Relaxed structures: P4/mmm MnAl(201) on F-43m InSb(110)

3 cells of MnAl(201) on 2 of InSb(110), with [010] along [1-1-2]; the film is strained by −0.5% and −4.5% in the plane and +2.7% along its normal. The learned potential PET-MAD placed the film on the substrate, for up to three pairs of terminations. DFT then relaxed up to 6 Å on each side of the interface, with the rest of the substrate held and the rest of the film rigid, and the same atoms of each slab alone.

The interface (27 Al, 20 In, 27 Mn and 20 Sb atoms), relaxed in r2SCAN+rVV10:
94
Lattice="4.6157 6.5275 0 -4.6157 6.5275 0 0 0 48" pbc="T T F"
Sb 0 5.098 6.975
Sb 0 11.625 6.975
In -2.311 3.734 7.792
In 2.305 3.734 7.792
In 0.006 6.472 9.476
In 0.006 13 9.476
Sb -2.302 8.11 9.57
Sb 2.314 8.11 9.57
In -2.308 3.264 11.844
In 2.308 3.264 11.844
Sb 0 4.896 11.844
Sb 0 11.423 11.844
In 0 0 14.152
In 0 6.528 14.152
Sb -2.308 8.159 14.152
Sb 2.308 8.159 14.152
In -2.308 3.264 16.46
In 2.308 3.264 16.46
Sb 0 4.896 16.46
Sb 0 11.423 16.46
In 0 0 18.768
In 0 6.528 18.768
Sb -2.308 8.159 18.768
Sb 2.308 8.159 18.768
In -2.308 3.264 21.075
In 2.308 3.264 21.075
Sb 0 4.896 21.075
Sb 0 11.423 21.075
In 0 0 23.383
In 0 6.528 23.383
Sb -2.308 8.159 23.383
Sb 2.308 8.159 23.383
Sb 0.007 11.156 25.383
In 2.102 3.423 25.517
Sb -0.116 5.071 25.89
In 2.396 9.599 25.872
In -4.02 5.858 27.734
Sb -2.288 8.145 27.655
In 0.276 6.133 28.576
Sb 1.791 8.778 28.642
Mn -2.351 6.491 29.812
Mn -0.789 8.7 29.762
Mn 0.693 10.881 29.904
Al 1.177 2.403 30.216
Al 2.753 4.549 30.255
Al 4.278 6.707 30.376
Mn -1.343 2.547 30.892
Mn 1.735 6.906 30.88
Mn 0.215 4.716 30.962
Al -2.25 4.825 31.764
Al -0.724 7.011 31.762
Al 0.799 9.182 31.791
Mn -3.264 7.179 32.294
Mn -1.736 9.348 32.299
Mn -0.171 11.512 32.371
Al 0.361 2.97 32.925
Al 1.921 5.146 32.919
Al 3.45 7.325 32.934
Mn -2.113 3.092 33.663
Mn -0.561 5.269 33.652
Mn 0.975 7.437 33.657
Al -3.085 5.424 34.292
Al -1.554 7.601 34.281
Al -0.023 9.771 34.299
Mn 0.546 1.222 34.916
Mn 2.081 3.399 34.912
Mn 3.615 5.579 34.916
Al -0.41 3.532 35.564
Al 1.128 5.708 35.564
Al 2.667 7.884 35.564
Mn -1.389 5.856 36.23
Mn 0.15 8.032 36.23
Mn 1.689 10.208 36.23
Al -3.905 6.004 36.896
Al -2.367 8.179 36.896
Al -0.828 10.355 36.896
Mn -0.268 1.8 37.562
Mn 1.271 3.975 37.562
Mn 2.809 6.151 37.562
Al -1.246 4.123 38.229
Al 0.293 6.299 38.229
Al 1.831 8.475 38.229
Mn -2.224 6.447 38.895
Mn -0.685 8.623 38.895
Mn 0.853 10.798 38.895
Al 1.414 2.243 39.561
Al 2.952 4.418 39.561
Al 4.491 6.594 39.561
Mn -1.103 2.39 40.227
Mn 0.435 4.566 40.227
Mn 1.974 6.742 40.227
Al -2.081 4.714 40.894
Al -0.543 6.89 40.894
Al 0.996 9.066 40.894

The strained slab of P4/mmm MnAl(201) alone (27 Al and 27 Mn atoms), relaxed in r2SCAN+rVV10:
54
Lattice="4.6157 6.5275 0 -4.6157 6.5275 0 0 0 25.6" pbc="T T F"
Mn -2.287 6.508 7.295
Mn -0.749 8.684 7.295
Mn 0.79 10.859 7.295
Al 1.266 2.36 7.832
Al 2.804 4.536 7.832
Al 4.343 6.712 7.832
Mn -1.34 2.573 8.397
Mn 0.198 4.749 8.397
Mn 1.737 6.925 8.397
Al -2.277 4.868 9.31
Al -0.739 7.044 9.31
Al 0.8 9.22 9.31
Mn -3.257 7.192 9.942
Mn -1.718 9.368 9.942
Mn -0.18 11.544 9.942
Al 0.363 3.004 10.473
Al 1.901 5.18 10.473
Al 3.44 7.356 10.473
Mn -2.131 3.135 11.21
Mn -0.593 5.311 11.21
Mn 0.946 7.487 11.21
Al -3.102 5.456 11.875
Al -1.563 7.632 11.875
Al -0.024 9.808 11.875
Mn 0.518 1.268 12.486
Mn 2.056 3.444 12.486
Mn 3.595 5.62 12.486
Al -0.433 3.577 13.133
Al 1.105 5.753 13.133
Al 2.644 7.929 13.133
Mn -1.411 5.901 13.799
Mn 0.127 8.076 13.799
Mn 1.666 10.252 13.799
Al -3.928 6.048 14.466
Al -2.39 8.224 14.466
Al -0.851 10.4 14.466
Mn -0.291 1.844 15.132
Mn 1.248 4.02 15.132
Mn 2.787 6.196 15.132
Al -1.269 4.168 15.798
Al 0.27 6.344 15.798
Al 1.808 8.52 15.798
Mn -2.247 6.491 16.464
Mn -0.708 8.667 16.464
Mn 0.83 10.843 16.464
Al 1.391 2.287 17.131
Al 2.929 4.463 17.131
Al 4.468 6.639 17.131
Mn -1.126 2.435 17.797
Mn 0.412 4.611 17.797
Mn 1.951 6.787 17.797
Al -2.104 4.758 18.463
Al -0.566 6.934 18.463
Al 0.973 9.11 18.463

The interface (27 Al, 20 In, 27 Mn and 20 Sb atoms), relaxed in r2SCAN+rVV10:
94
Lattice="4.6157 6.5275 0 -4.6157 6.5275 0 0 0 48" pbc="T T F"
Sb 0 5.098 6.829
Sb 0 11.625 6.829
In -2.311 3.734 7.646
In 2.305 3.734 7.646
In 0.006 6.472 9.33
In 0.006 13 9.33
Sb -2.302 8.11 9.424
Sb 2.314 8.11 9.424
In -2.308 3.264 11.699
In 2.308 3.264 11.699
Sb 0 4.896 11.699
Sb 0 11.423 11.699
In 0 0 14.007
In 0 6.528 14.007
Sb -2.308 8.159 14.007
Sb 2.308 8.159 14.007
In -2.308 3.264 16.314
In 2.308 3.264 16.314
Sb 0 4.896 16.314
Sb 0 11.423 16.314
In 0 0 18.622
In 0 6.528 18.622
Sb -2.308 8.159 18.622
Sb 2.308 8.159 18.622
In -2.308 3.264 20.93
In 2.308 3.264 20.93
Sb 0 4.896 20.93
Sb 0 11.423 20.93
In 0 0 23.238
In 0 6.528 23.238
Sb -2.308 8.159 23.238
Sb 2.308 8.159 23.238
In 2.319 3.403 25.508
Sb -0.134 4.849 25.493
In 2.218 9.661 25.583
Sb 0.075 11.468 25.584
Sb 2.437 7.692 27.634
In -0.488 6.603 27.655
Sb -1.975 9.031 28.226
In 0.126 12.358 28.317
Al 2.493 9.284 29.831
Al -0.622 4.886 29.914
Al 1.025 7.019 29.958
Mn -1.73 7.276 30.302
Mn -0.192 9.538 30.264
Mn -3.241 5.118 30.516
Al 0.292 0.97 31.008
Al 1.786 3.176 30.954
Al 3.373 5.351 31.025
Mn -0.582 3.222 31.822
Mn 0.979 5.403 31.853
Mn 2.501 7.598 31.87
Al -1.554 5.577 32.402
Al -0.038 7.754 32.378
Al 1.498 9.911 32.399
Mn -2.576 7.916 32.948
Mn -1.044 10.088 32.946
Mn 0.506 12.26 33.022
Al -0.434 1.513 33.73
Al 1.098 3.681 33.724
Al 2.643 5.858 33.734
Mn -1.424 3.841 34.383
Mn 0.116 6.019 34.375
Mn 1.654 8.193 34.378
Al -2.401 6.172 34.987
Al -0.869 8.346 34.971
Al 0.669 10.517 34.988
Mn 1.264 1.947 35.648
Mn 2.802 4.123 35.648
Mn 4.341 6.299 35.648
Al -1.253 2.095 36.315
Al 0.286 4.271 36.315
Al 1.824 6.447 36.315
Mn -2.231 4.419 36.981
Mn -0.693 6.594 36.981
Mn 0.846 8.77 36.981
Al -3.209 6.742 37.647
Al -1.671 8.918 37.647
Al -0.132 11.094 37.647
Mn 0.428 2.538 38.313
Mn 1.967 4.714 38.313
Mn 3.505 6.89 38.313
Al -0.55 4.862 38.98
Al 0.989 7.037 38.98
Al 2.527 9.213 38.98
Mn -3.067 5.009 39.646
Mn -1.528 7.185 39.646
Mn 0.01 9.361 39.646
Al -4.045 7.333 40.312
Al -2.506 9.509 40.312
Al -0.968 11.685 40.312
Mn -0.407 3.129 40.978
Mn 1.131 5.305 40.978
Mn 2.67 7.481 40.978

The strained slab of P4/mmm MnAl(201) alone (27 Al and 27 Mn atoms), relaxed in r2SCAN+rVV10:
54
Lattice="4.6157 6.5275 0 -4.6157 6.5275 0 0 0 25.6" pbc="T T F"
Al -0.781 5.315 7.33
Al 0.757 7.491 7.33
Al 2.296 9.667 7.33
Mn -3.368 5.516 7.885
Mn -1.83 7.692 7.885
Mn -0.291 9.868 7.885
Al 0.17 1.381 8.423
Al 1.709 3.557 8.423
Al 3.247 5.733 8.423
Mn -0.719 3.64 9.262
Mn 0.819 5.816 9.262
Mn 2.358 7.992 9.262
Al -1.688 5.961 9.903
Al -0.149 8.137 9.903
Al 1.389 10.313 9.903
Mn -4.238 6.132 10.518
Mn -2.699 8.308 10.518
Mn -1.161 10.484 10.518
Al -0.596 1.928 11.195
Al 0.942 4.104 11.195
Al 2.481 6.28 11.195
Mn -1.564 4.247 11.88
Mn -0.025 6.422 11.88
Mn 1.513 8.598 11.88
Al -2.538 6.569 12.495
Al -1 8.745 12.495
Al 0.539 10.921 12.495
Mn 1.115 2.359 13.133
Mn 2.654 4.535 13.133
Mn 4.193 6.711 13.133
Al -1.401 2.507 13.799
Al 0.137 4.683 13.799
Al 1.676 6.858 13.799
Mn -2.379 4.83 14.466
Mn -0.841 7.006 14.466
Mn 0.698 9.182 14.466
Al -3.357 7.154 15.132
Al -1.819 9.329 15.132
Al -0.28 11.505 15.132
Mn 0.28 2.95 15.798
Mn 1.819 5.125 15.798
Mn 3.357 7.301 15.798
Al -0.698 5.273 16.464
Al 0.84 7.449 16.464
Al 2.379 9.625 16.464
Mn -3.215 5.421 17.131
Mn -1.676 7.597 17.131
Mn -0.138 9.773 17.131
Al 0.423 1.217 17.797
Al 1.961 3.393 17.797
Al 3.5 5.569 17.797
Mn -0.555 3.54 18.463
Mn 0.983 5.716 18.463
Mn 2.522 7.892 18.463
